Relaxed structures: amorphous Ge26Te38S18Se18

A learned potential made each cell by melting and quenching, and DFT then relaxed it at 0 K.

A cell of the glass, with its volume free (26 Ge, 18 S, 18 Se and 38 Te atoms), relaxed in r2SCAN+rVV10:
100
Lattice="14.7611 0 0 0 14.7611 0 0 0 14.7611" pbc="T T T"
S 9.171 1.651 0.196
Ge 7.05 0.981 0.508
Se 5.675 2.907 0.522
Te 0.388 6.167 0.505
S 6.104 11.438 0.912
Te 0.323 13.766 0.852
Te 11.525 4.748 0.959
S 3.735 14.346 1.318
Ge 6.503 6.376 1.363
Se 2.296 10.795 1.419
Te 12.709 0.249 1.619
Ge 9.537 3.253 1.783
Se 7.845 8.501 1.927
Ge 5.411 13.143 2.157
Te 9.78 12.324 2.319
S 7.178 14.494 2.412
S 3.314 4.256 2.47
Ge 1.268 5.151 2.691
Te 12.196 11.249 2.898
Te 7.664 4.481 2.995
Te 14.536 3.041 3.202
S 10.499 1.902 3.355
Se 4.639 8.538 3.499
Te 11.773 8.524 3.459
Ge 3.416 10.584 3.499
S 4.755 12.31 4.104
Se 5.15 1.611 4.323
Se 1.074 6.787 4.386
Ge 3.545 3.398 4.531
Te 9.386 8.43 4.746
Te 12.443 5.292 4.908
Ge 10.93 3.186 5.132
Ge 3.302 7.326 5.071
Te 1.419 10.548 5.151
Te 1.244 2.552 5.478
Te 4.822 5.339 5.773
Se 9.509 14.462 5.809
S 9.12 3.839 6.174
Te 13.692 13.317 6.207
Ge 4.911 0.553 6.443
S 12.374 2.087 6.498
Se 2.912 14.044 6.599
S 6.256 13.526 6.779
Ge 11.649 14.753 6.788
Te 12.219 11.064 6.933
Te 2.814 9.06 6.98
Ge 11.784 6.424 7.216
Te 10.056 8.398 7.463
Te 14.066 7.629 7.669
Ge 8.233 13.897 7.735
Te 0.752 5.304 7.803
Se 5.006 2.388 7.937
Ge 9.721 2.984 8.226
S 8.763 11.885 8.59
Te 6.515 8.442 8.703
Ge 10.98 12.216 8.944
Ge 2.589 14.346 8.924
Se 11.764 4.741 8.969
S 11.356 14.424 9.006
Se 7.995 4.691 9.069
Te 0.908 1.486 9.344
Te 4.592 6.408 9.329
Se 8.117 0.614 9.601
Ge 5.809 1.166 9.793
Te 1.392 12.219 9.829
S 4.527 14.14 10.124
Ge 9.842 5.281 10.321
Te 5.194 10.238 10.295
Te 1.666 5.255 10.463
Te 13.132 9.307 10.611
Te 2.37 7.96 10.694
S 9.708 7.385 11.046
Te 14.619 14.148 11.158
Se 6.237 2.857 11.42
Te 11.241 11.276 11.404
Te 6.055 6.237 11.84
Se 9.811 3.638 12.02
Ge 11.648 7.593 12.134
S 12.988 5.802 12.204
Se 11.33 0.537 12.39
Ge 5.861 8.814 12.389
Te 0.367 8.983 12.51
Te 2.637 1.088 12.735
Te 13.415 2.099 12.801
Se 7.915 9.81 12.959
S 3.64 12.158 13.036
Ge 4.601 2.754 13.138
Ge 11.812 4.147 13.2
Te 3.429 5.073 13.343
S 6.43 14.427 13.546
Te 13.775 12.317 13.599
Ge 4.214 14.154 13.914
Se 8.015 6.038 14.106
S 4.368 8.737 14.069
Ge 11.711 13.899 14.25
Te 1.092 3.614 14.279
Te 11.363 8.712 14.432
Se 9.751 12.556 14.534
Ge 8.756 8.249 14.56
Ge 4.18 10.832 14.758

A cell of the glass, with its volume free (26 Ge, 18 S, 18 Se and 38 Te atoms), relaxed in r2SCAN+rVV10:
100
Lattice="14.7267 0 0 0 14.7267 0 0 0 14.7267" pbc="T T T"
Te 5.149 0.783 0.038
S 11.388 7.644 0.113
Te 1.746 10.046 0.216
Se 5.582 11.519 0.214
Te 8.685 14.127 0.363
Ge 6.879 5.465 0.752
Te 13.572 2.237 1.126
Ge 9.398 7.797 1.079
S 12.523 13.581 1.273
Ge 3.911 10.424 1.55
Te 0.928 4.367 1.587
Te 2.275 7.004 1.676
Se 9.172 10.076 1.793
Se 2.702 2.594 1.945
Ge 6.82 10.552 2.017
Ge 10.618 14.437 2.095
Te 10.604 2.31 2.532
Se 5.337 8.774 2.547
Ge 13.867 0.129 2.586
Se 10.021 6.127 2.656
S 1.102 13.768 2.794
S 6.363 5.469 2.927
Se 8.066 2.019 3.284
S 3.174 11.472 3.412
S 6.965 12.306 3.428
Te 0.87 8.098 3.746
Te 13.765 11.107 3.67
Te 12.392 8.708 3.841
S 10.023 13.152 3.833
Ge 8.165 6.13 4.108
Ge 4.93 12.416 4.371
Se 4.342 14.725 4.525
S 13.029 0.173 4.67
Ge 12.064 12.871 4.736
Ge 1.951 14.521 4.763
S 1.236 1.893 4.918
Se 7.718 8.258 5.064
Te 4.432 4.32 5.418
Ge 8.362 2.636 5.514
Ge 9.915 9.247 5.487
Te 1.296 5.436 5.663
S 8.744 4.866 5.837
Te 13.259 5.186 5.958
Ge 12.939 7.717 6.319
Ge 2.253 3.107 6.528
Se 5.35 11.293 6.453
Se 1.32 13.025 6.499
Se 10.122 1.461 6.606
Te 9.034 11.435 6.701
Te 0.088 9.279 7.035
Se 6.609 2.137 7.073
Te 11.585 12.282 7.242
S 4.149 7.824 7.332
Se 10.785 7.864 7.437
Ge 4.754 5.694 7.585
Te 5.365 13.442 7.837
Se 13.642 0.885 7.894
Ge 1.069 14.623 8.271
Ge 8.523 1.54 8.388
Te 3.025 1.573 8.542
S 6.694 5.652 8.711
Te 11.524 4.166 9.032
Se 6.858 9.601 9.127
S 3.436 4.863 9.192
Ge 4.686 8.633 9.373
Ge 11.005 9.622 9.366
Te 8.047 13.912 9.545
Te 2.781 10.389 9.648
Ge 13.356 2.424 9.669
Te 0.654 7.274 9.744
Te 13.913 9.699 9.809
S 0.395 3.792 9.87
Ge 4.561 12.193 10.025
Te 9.254 3.33 10.244
Se 0.995 13.34 10.235
Ge 5.304 5.199 10.442
Te 10.365 7.643 11.065
Te 10.508 14.525 11.056
Te 5.927 2.756 11.222
Te 6.622 11.056 11.208
Te 3.362 14.168 11.216
Te 4.759 7.39 11.71
S 13.402 1.617 11.78
Te 12.184 12.24 11.846
Ge 0.102 3.34 12.051
Te 1.167 6.736 12.39
Te 6.235 14.441 12.384
Se 2.408 2.968 12.661
Te 13.752 9.776 12.766
Ge 11.276 8.979 13.03
Te 13.616 5.335 13.15
Te 9.809 1.198 13.343
Se 2.235 12.197 13.541
Te 10.262 11.29 13.663
Ge 5.969 3.173 13.784
Te 0.808 14.292 14.13
Ge 2.532 1.502 14.534
S 4.894 5.014 14.5
S 7.638 7.34 14.526
S 7.972 3.675 14.673

A cell of the glass, with its volume free (26 Ge, 18 S, 18 Se and 38 Te atoms), relaxed in r2SCAN+rVV10:
100
Lattice="14.7513 0 0 0 14.7513 0 0 0 14.7513" pbc="T T T"
Ge 4.182 0.613 0.111
Se 12.673 12.275 0.344
Se 13.815 7.424 0.449
Ge 3.275 9.353 0.752
S 10.613 9.659 1.498
Se 4.833 10.992 1.609
Te 13.003 3.437 1.777
Te 8.919 4.581 1.973
Te 0.058 0.299 2.138
Te 4.529 5.098 2.201
Ge 2.007 2.364 2.32
Te 6.526 3.079 2.319
Te 1.085 12.505 2.332
Ge 12.184 11.035 2.36
Te 4.05 0.661 2.723
Ge 13.445 7.438 2.808
Te 2.863 8.18 3.019
Te 7.167 12.762 3.109
S 11.29 6.837 3.282
Te 14.268 9.855 3.364
S 0.391 6.225 3.618
Te 7.32 8.126 3.85
Ge 4.075 10.38 3.81
Te 8.252 0.365 3.911
Ge 14.255 4.237 3.993
Te 11.085 12.572 4.145
Se 9.866 3.525 4.158
Te 8.823 10.969 4.505
Te 5.882 5.722 4.659
Te 12.577 1.07 4.805
Te 1.477 2.886 4.89
Ge 11.132 5.39 4.986
Te 2.483 12.132 4.962
Te 5.834 9.691 5.635
S 13.009 4.631 5.834
Te 14.067 13.825 6.029
Te 3.607 6.507 6.093
S 12.018 9.129 6.227
Ge 7.118 0.517 6.282
S 4.92 0.135 6.576
Te 10.812 1.704 6.839
S 7.555 2.67 6.777
Se 9.754 6.02 6.804
Te 1.455 0.1 7.415
Te 3.736 11.208 7.457
Ge 10.619 8.072 7.61
Te 0.947 8.151 7.572
Te 8.033 13.264 7.606
Se 8.625 9.39 7.825
Ge 5.422 13.112 7.904
S 4.158 3.078 8.067
Ge 13.345 9.221 8.062
Ge 4.244 5.303 8.35
Se 12.862 1.797 8.407
Ge 6.344 3.106 8.609
Te 11.428 12.677 8.644
Se 6.561 5.473 8.88
Te 13.938 11.569 8.953
Se 14.183 4.883 9.367
S 11.967 8.053 9.409
Ge 0.904 6.711 9.732
Te 0.679 0.017 10.081
S 10.057 3.391 10.051
Ge 8.008 9.129 10.082
Se 5.65 8.961 10.182
Se 3.112 6.041 10.327
Ge 11.596 1.734 10.394
Se 6.736 1.689 10.456
Te 5.101 13.491 10.459
Se 1.819 2.126 10.874
Se 9.133 7.17 10.907
S 2.691 10.523 10.991
S 8.521 11.094 10.984
Te 10.742 14.094 11.026
Ge 4.875 11.017 11.137
Ge 14.709 3.579 11.303
Ge 8.597 2.75 11.621
Te 14.688 8.081 11.701
S 12.932 2.463 12.092
Ge 2.103 9.124 12.634
S 11.343 9.753 12.623
Te 7.479 4.7 12.984
Ge 9.831 8.143 12.961
Ge 7.753 10.872 13.068
Se 11.482 5.034 13.243
Te 9.755 1.261 13.33
Se 0.709 4.676 13.293
S 5.582 11.374 13.275
Se 3.87 7.907 13.694
Te 2.518 13.76 13.701
Te 6.699 0.294 14.039
S 7.945 8.836 13.956
Te 0.299 0.498 14.055
Te 3.734 3.166 14.176
S 9.037 12.292 14.193
Ge 6.295 2.836 14.331
S 10.408 6.574 14.43
Ge 10.842 10.951 14.443
Se 1.344 10.345 14.523
Ge 13.496 5.178 14.58

A cell of the glass, with its volume free (26 Ge, 18 S, 18 Se and 38 Te atoms), relaxed in r2SCAN+rVV10:
100
Lattice="14.6055 0 0 0 14.6055 0 0 0 14.6055" pbc="T T T"
Ge 12.396 3.095 0.258
Te 13.846 11.404 0.349
Te 9.5 4.652 0.405
Te 3.377 6.937 0.568
Te 4.041 14.137 0.574
Te 5.91 4.656 1.002
Te 9.773 11.569 1.102
Te 0.218 3.78 1.329
Te 7.107 12.473 1.405
Te 3.027 9.676 1.541
Te 7.796 2.663 1.591
Te 11.405 0.817 1.796
Te 14.526 14.355 2.316
Te 2.471 12.625 2.399
Te 3.917 3.498 2.606
Te 5.176 1.084 2.662
S 7.431 9.082 2.717
Te 13.359 10.064 2.67
Se 12.284 5.955 3.468
Te 0.361 2.23 3.573
Se 8.333 5.725 3.644
Ge 6.99 11.123 3.621
Se 4.594 6.787 3.98
S 0.971 6.827 4.17
Ge 8.254 7.979 4.457
Te 0.658 11 4.451
Se 4.783 10.914 4.563
Ge 10.404 5.169 4.687
S 10.263 8.925 4.693
Te 10.886 2.647 4.761
Ge 13.963 13.266 4.788
Te 11.34 12.905 5.01
Ge 13.724 6.344 5.321
Ge 5.021 8.692 5.351
Ge 2.774 6.56 5.476
Te 7.335 14.478 5.497
Te 8.29 11.89 5.84
Te 3.191 14.238 5.998
Ge 8.97 1.752 6.321
S 7.033 8.354 6.311
Se 2.956 4.392 6.436
Te 0.564 0.227 6.54
S 13.205 8.186 6.514
Te 7.016 3.497 6.586
Ge 10.968 8.006 6.614
Se 13.707 4.404 6.685
S 10.321 5.887 6.8
Se 3.174 8.493 6.825
Ge 11.608 12.967 7.64
Ge 1.106 4.58 7.92
Se 13.308 11.349 7.961
S 12.275 0.442 8.147
Se 9.84 9.324 8.219
Ge 3.496 13.067 8.285
Ge 10.265 1.427 8.433
Te 5.527 2.125 8.406
Se 2.176 11.134 8.837
S 4.756 5.973 8.856
Se 9.713 12.495 8.921
Te 5.971 12.725 8.863
S 1.13 6.458 9.126
S 0.992 2.731 9.162
Se 10.98 3.571 9.178
S 8.167 6.047 9.322
Se 6.199 9.297 9.761
S 2.667 14.421 9.885
Ge 9.523 7.705 9.957
Ge 6.298 6.922 10.146
Te 8.896 0.133 10.194
Ge 3.051 6.244 10.275
Se 11.615 6.728 10.31
Ge 13.321 11.021 10.31
Te 7.157 2.649 10.675
Ge 1.879 12.519 10.76
Se 14.533 9.08 10.949
S 12.702 1.014 11.335
Ge 1.1 3.433 11.315
S 11.368 10.537 11.271
Ge 11.735 3.058 11.391
S 3.188 8.179 11.385
Se 14.266 12.809 11.54
Ge 5.522 13.007 11.451
S 2.999 4.543 11.727
Ge 12.342 8.548 11.734
Ge 7.09 9.863 11.872
S 7.536 12.03 12.114
Se 8.991 8.463 12.161
Te 13.606 4.731 12.273
Se 6.101 5.946 12.318
Te 5.771 0.948 12.413
Te 3.351 11.635 12.69
Te 1.743 1.415 12.827
Te 9.636 2.71 12.99
Ge 4.635 7.634 13.04
Te 13.709 0.934 13.544
S 5.831 9.418 13.677
Ge 1.328 9.939 14.095
Te 12.18 7.779 14.19
Te 0.354 7.36 14.318
Te 10.559 13.765 14.316

A cell of the glass, with its volume free (26 Ge, 18 S, 18 Se and 38 Te atoms), relaxed in r2SCAN+rVV10:
100
Lattice="14.6423 0 0 0 14.6423 0 0 0 14.6423" pbc="T T T"
Te 9.039 8.133 0.132
Ge 4.39 13.906 0.126
Te 4.769 1.872 0.439
Ge 9.605 5.655 0.745
Se 2.118 13.352 0.663
Te 6.157 12.087 0.797
Te 7.216 4.403 0.974
Te 13.819 0.128 1.423
Te 2.325 2.712 1.389
Ge 1.097 6.39 1.449
Ge 4.677 9.195 1.376
S 10.884 2.332 1.794
Te 12.122 11.013 1.788
Te 10.071 12.86 1.782
S 0.087 8.352 1.986
S 14.359 4.65 2.061
Te 7.783 0.523 2.159
Te 3.684 6.584 2.264
Te 1.94 11.578 2.419
Ge 11.524 0.273 2.586
S 10.893 5.828 2.569
Te 6.765 7.128 3.008
Ge 7.441 2.913 3.178
Ge 10.905 3.772 3.463
S 4.448 13.854 3.854
Se 5.283 3.093 4.195
Ge 0.487 8.249 4.167
Ge 14.377 4.668 4.293
S 0.936 0.236 4.446
Ge 2.389 13.163 4.426
Te 6.579 10.701 4.723
Se 8.946 3.687 4.826
Te 2.966 7.676 4.783
S 14.311 10.283 4.761
Se 9.918 8.434 4.975
Se 12.591 3.3 5.08
Te 11.786 0.065 5.168
Ge 5.13 0.908 5.169
Se 1.864 3.972 5.155
Se 13.668 6.717 5.262
Te 11.028 12.051 5.37
Te 7.629 0.155 5.477
Se 6.432 6.709 5.509
Ge 7.69 8.675 5.885
Ge 1.616 1.737 5.988
S 2.62 12.005 6.346
Ge 0.773 10.746 6.642
Ge 7.242 12.413 6.571
Se 3.681 1.208 7.074
Ge 10.228 7.868 7.223
S 14.486 1.804 7.371
Se 1.322 8.594 7.47
Te 9.592 12.158 7.731
Se 10.571 5.556 7.766
Se 4.268 5.093 7.947
Te 7.563 2.807 8.062
S 8.272 8.61 8.064
S 13.998 11.709 8.062
S 5.001 8.874 8.293
Se 12.088 8.732 8.435
Te 5.507 12.791 8.457
Te 11.002 0.428 8.977
Ge 2.943 9.235 9.084
Ge 5.781 4.026 9.443
Ge 4.712 6.921 9.396
Ge 0.223 2.155 9.564
Ge 11.483 6.731 9.592
S 2.56 11.29 9.821
S 1.359 4.017 10.146
Ge 0.304 11.287 10.081
Te 8.724 1.282 10.184
Te 12.395 2.513 10.307
Te 7.459 12.418 10.412
Te 1.574 0.15 10.548
S 2.924 7.595 10.588
Se 6.468 5.987 10.666
Te 4.765 2.109 10.88
S 13.043 5.869 10.926
Te 10.994 10.772 10.98
S 14.498 9.335 11.132
S 9.925 7.159 11.163
Te 14.095 13.302 11.5
Te 6.833 9.951 11.655
Ge 2.685 3.357 11.865
Te 4.288 13.344 12.221
Ge 11.526 6.409 12.508
Ge 12.856 9.919 12.597
Te 9.561 11.998 12.961
Te 10.277 0.081 13.053
Te 3.513 5.457 13.105
Ge 5.061 11.073 13.22
Te 0.956 6.437 13.499
Te 12.972 1.139 13.571
Te 1.444 1.718 13.568
Se 10.849 4.482 13.697
Se 3.355 9.578 13.883
Se 12.502 7.976 13.993
Te 8.16 1.899 14.241
Te 6.346 7.852 14.196
Se 13.438 11.567 14.274

A cell of the glass, with its volume free (26 Ge, 18 S, 18 Se and 38 Te atoms), relaxed in r2SCAN+rVV10:
100
Lattice="14.7082 0 0 0 14.7082 0 0 0 14.7082" pbc="T T T"
Ge 8.094 5.025 0.009
Te 13.299 0.387 0.102
Te 1.673 6.081 0.12
Te 8.289 8.88 0.078
S 3.928 0.74 0.205
Ge 2.87 11.499 0.308
Te 0.952 3.42 0.383
Se 5.26 11.791 0.378
Se 12.287 8.223 0.555
Te 11.5 12.065 1.202
S 4.702 3.899 1.541
Se 4.76 7.869 1.554
Ge 3.575 5.816 1.901
Ge 7.084 7.564 2.057
Te 12.562 2.012 2.244
S 7.701 5.426 2.195
Ge 10.038 9.963 2.344
Te 14.229 10.806 2.398
S 1.32 0.33 2.473
S 2.549 11.851 2.518
Se 8.314 11.7 2.749
Ge 4.745 12.213 2.675
Te 0.451 8.213 3.039
Se 5.495 14.419 3.098
Ge 0.473 2.363 3.316
Te 8.828 0.469 3.472
S 2.678 5.663 3.939
Te 11.218 6.69 3.891
S 7.722 8.198 4.146
S 5.088 10.642 4.233
Ge 7.284 10.419 4.377
Ge 1.109 13.95 4.378
Te 11.362 0.343 4.53
Se 14.162 12.217 4.494
Te 10.954 4 4.584
Ge 2.908 7.95 4.578
Se 3.47 2.246 4.961
Te 11.363 10.206 4.988
Ge 4.532 0.113 5.258
Te 7.657 2.1 5.334
Te 13.668 7.247 5.262
Se 2.918 13.153 5.724
Se 14.702 0.768 5.901
Ge 9.948 7.997 6.107
Te 4.865 5.555 6.556
Se 7.686 11.003 6.633
Ge 1.882 2.053 6.706
S 8.145 5.276 6.713
S 1.607 7.782 6.66
Ge 10 11.562 6.709
Te 0.583 4.254 6.843
Te 6.46 0.272 6.984
Ge 10.294 4.61 7.064
Te 10.502 13.998 7.258
Ge 2.476 5.911 7.562
S 13.846 11.916 7.686
Te 11.72 6.612 7.821
Te 3.517 9.647 8.217
Se 10.66 2.658 8.403
Ge 6.701 5.731 8.464
Se 3.109 1.621 8.719
Se 10.461 10.136 8.684
Se 5.309 11.218 9.135
Ge 12.742 10.649 9.17
Te 7.88 7.868 9.325
Se 13.889 0.786 9.432
Te 14.085 8.501 9.541
Ge 14.216 13.153 9.498
Te 6.859 3.576 9.994
Te 9.06 12.592 10.027
S 1.704 13.096 9.953
Ge 1.463 0.61 10.081
Te 2.531 5.997 10.149
Te 13.747 4.393 10.523
Ge 2.898 8.586 10.561
Ge 6.39 9.636 10.55
Te 11.033 3.639 10.708
Te 8.36 0.542 10.777
S 12.813 12.115 10.892
Te 11.7 7.876 11.54
Te 4.632 13.466 11.551
Se 4.753 8.8 12.047
Te 0.858 9.435 12.005
Te 8.056 11 12.058
S 1.447 1.282 12.22
Se 3.996 3.576 12.427
Ge 6.287 4.154 12.487
Te 13.401 5.984 12.701
Te 6.637 0.164 12.842
Ge 2.892 14.531 13.134
Te 11.09 0.577 13.207
S 6.854 6.196 13.26
Te 12.356 10.291 13.775
Ge 10.403 7.407 13.934
S 1.547 12.9 13.86
S 7.477 2.983 14.019
Se 2.069 9.371 14.433
S 10.287 5.201 14.453
Te 9.451 13.337 14.497
Ge 3.49 2.91 14.646
